Relaxed crystal structures

ZnBe7O8 (P3m1), relaxed in r2SCAN:
{"group": "P3m1", "cell": {"a": 5.532, "c": 4.485}, "sites": [["Zn", "1a", 0, 0, 0], ["Be", "1b", "1/3", "2/3", 0.4833], ["Be", "3d", 0.5021, 0.4979, 0.9847], ["Be", "3d", 0.8287, 0.1713, 0.4945], ["O", "1a", 0, 0, 0.4243], ["O", "1b", "1/3", "2/3", 0.8607], ["O", "3d", 0.4996, 0.5004, 0.3596], ["O", "3d", 0.8162, 0.1838, 0.8555]]}

ZnBe7O8 (P-42m), relaxed in r2SCAN:
{"group": "P-42m", "cell": {"a": 3.903, "c": 7.77}, "sites": [["Zn", "1a", 0, 0, 0], ["Be", "1d", 0.5, 0.5, 0], ["Be", "1c", 0, 0, 0.5], ["Be", "1b", 0.5, 0.5, 0.5], ["Be", "4m", 0, 0.5, 0.2615], ["O", "4n", 0.2759, 0.2759, 0.1431], ["O", "4n", 0.2464, 0.2464, 0.6191]]}

ZnBe7O8 (C2), relaxed in r2SCAN:
{"group": "C2", "cell": {"a": 8.67, "b": 3.904, "c": 7.791, "beta": 116.58}, "sites": [["Zn", "2a", 0, 0, 0], ["Be", "2b", 0, 0.0081, 0.5], ["Be", "4c", -0.0017, 0.5036, 0.2594], ["Be", "4c", 0.2533, 0.4966, 0.1327], ["Be", "4c", 0.2529, 0.0111, 0.3828], ["O", "4c", 0.1401, 0.7119, 0.9293], ["O", "4c", 0.1364, 0.2836, 0.2134], ["O", "4c", 0.1215, 0.7631, 0.4358], ["O", "4c", 0.1249, 0.2551, 0.6826]]}

ZnBe7O8 (Cmc21), relaxed in r2SCAN:
{"group": "Cmc2_1", "cell": {"a": 11.068, "b": 9.551, "c": 4.47}, "sites": [["Zn", "4a", 0, 0.1646, 0], ["Be", "4a", 0, 0.662, 1.0037], ["Be", "8b", 0.2552, 0.1664, 0.9962], ["Be", "8b", 0.1245, 0.4215, 0.9968], ["Be", "8b", 0.1351, 0.9155, 1.0044], ["O", "4a", 0, 0.1645, 0.434], ["O", "4a", 0, 0.6442, 0.3674], ["O", "8b", 0.2542, 0.1699, 0.3716], ["O", "8b", 0.1234, 0.4135, 0.3717], ["O", "8b", 0.144, 0.9277, 0.3668]]}

ZnBe5O6 (P31m), relaxed in r2SCAN:
{"group": "P31m", "cell": {"a": 4.824, "c": 4.493}, "sites": [["Zn", "1a", 0, 0, 0], ["Be", "2b", "1/3", "2/3", 1.0013], ["Be", "3c", 0.3471, 0, 0.5085], ["O", "1a", 0, 0, 0.4366], ["O", "2b", "1/3", "2/3", 0.3741], ["O", "3c", 0.3822, 0, 0.8712]]}
